Relaxed surfaces of VNb4S4 (C2/m)

Miller indices refer to the conventional cell with roughly a = 13.4 Å, b = 3.3 Å, c = 13.2 Å, beta = 89.5°. A slab's termination, or an adsorbate's site, needn't be the most stable one. Unless it was free, the lattice is the bulk crystal's, which may come from another functional.

A (001) slab (8 Nb, 8 S and 2 V atoms), relaxed in RPBE:
18
Lattice="3.3269 0 0 -1.6635 6.842 0 0 0 26.2682" pbc="T T F"
S 0 4.616 7.35
V 1.663 2.859 7.768
S 0 1.12 8.109
Nb 1.663 5.642 9.11
Nb 0 3.414 9.688
Nb 1.663 1.181 10.148
S 0 5.689 11.072
S 0 1.941 11.975
Nb 1.663 3.901 11.982
Nb 0 2.958 14.287
S 1.663 4.918 14.293
S 1.663 1.169 15.196
Nb 0 5.677 16.121
Nb 1.663 3.445 16.58
Nb 0 1.217 17.158
S 1.663 5.739 18.159
V 0 4 18.501
S 1.663 2.242 18.918

A (001) slab with H added as an adsorbate (1 H, 16 Nb, 16 S and 4 V atoms), relaxed in RPBE with the first 18 atoms held:
37
Lattice="6.6538 0 0 -1.6635 6.842 0 0 0 26.2682" pbc="T T F"
S 0 4.616 6.1
S 3.327 4.616 6.1
V 1.663 2.859 6.518
V 4.99 2.859 6.518
S 0 1.12 6.859
S 3.327 1.12 6.859
Nb 1.663 5.642 7.86
Nb 4.99 5.642 7.86
Nb 0 3.414 8.438
Nb 3.327 3.414 8.438
Nb 1.663 1.181 8.898
Nb 4.99 1.181 8.898
S 0 5.689 9.822
S 3.327 5.689 9.822
S 0 1.941 10.725
S 3.327 1.941 10.725
Nb 1.663 3.901 10.732
Nb 4.99 3.901 10.732
Nb 0.005 2.928 13.05
Nb 3.329 2.928 13.046
S 1.662 4.885 13.042
S 4.999 4.884 13.03
S 1.668 1.136 13.932
S 4.992 1.127 13.934
Nb -0.004 5.641 14.863
Nb 3.337 5.635 14.866
Nb 1.671 3.416 15.347
Nb 4.985 3.393 15.335
Nb 0.011 1.153 15.88
Nb 3.317 1.156 15.9
S 1.667 5.641 16.87
S 4.999 5.689 16.875
V 3.413 3.912 17.276
V -0.088 3.92 17.386
S 4.988 2.121 17.645
S 1.672 2.208 17.648
H -0.118 4.475 18.975

A (001) slab with H added as an adsorbate (1 H, 16 Nb, 16 S and 4 V atoms), relaxed in RPBE with the first 18 atoms held:
37
Lattice="6.6538 0 0 -1.6635 6.842 0 0 0 26.2682" pbc="T T F"
S 0 4.616 6.1
S 3.327 4.616 6.1
V 1.663 2.859 6.518
V 4.99 2.859 6.518
S 0 1.12 6.859
S 3.327 1.12 6.859
Nb 1.663 5.642 7.86
Nb 4.99 5.642 7.86
Nb 0 3.414 8.438
Nb 3.327 3.414 8.438
Nb 1.663 1.181 8.898
Nb 4.99 1.181 8.898
S 0 5.689 9.822
S 3.327 5.689 9.822
S 0 1.941 10.725
S 3.327 1.941 10.725
Nb 1.663 3.901 10.732
Nb 4.99 3.901 10.732
S 1.666 4.867 13.049
S 4.993 4.897 13.036
Nb -0.044 2.921 13.059
Nb 3.374 2.92 13.058
S 1.664 1.122 13.935
S 4.995 1.122 13.878
Nb -0.004 5.636 14.879
Nb 3.329 5.643 14.869
Nb 1.659 3.365 15.331
Nb 4.994 3.444 15.355
Nb -0.043 1.155 15.879
Nb 3.371 1.193 15.877
S 1.676 5.778 16.809
S 4.983 5.591 16.934
V 0.328 3.937 17.421
V 2.993 3.936 17.437
S 1.656 1.908 17.602
S 4.993 2.333 17.668
H 1.664 4.173 18.771
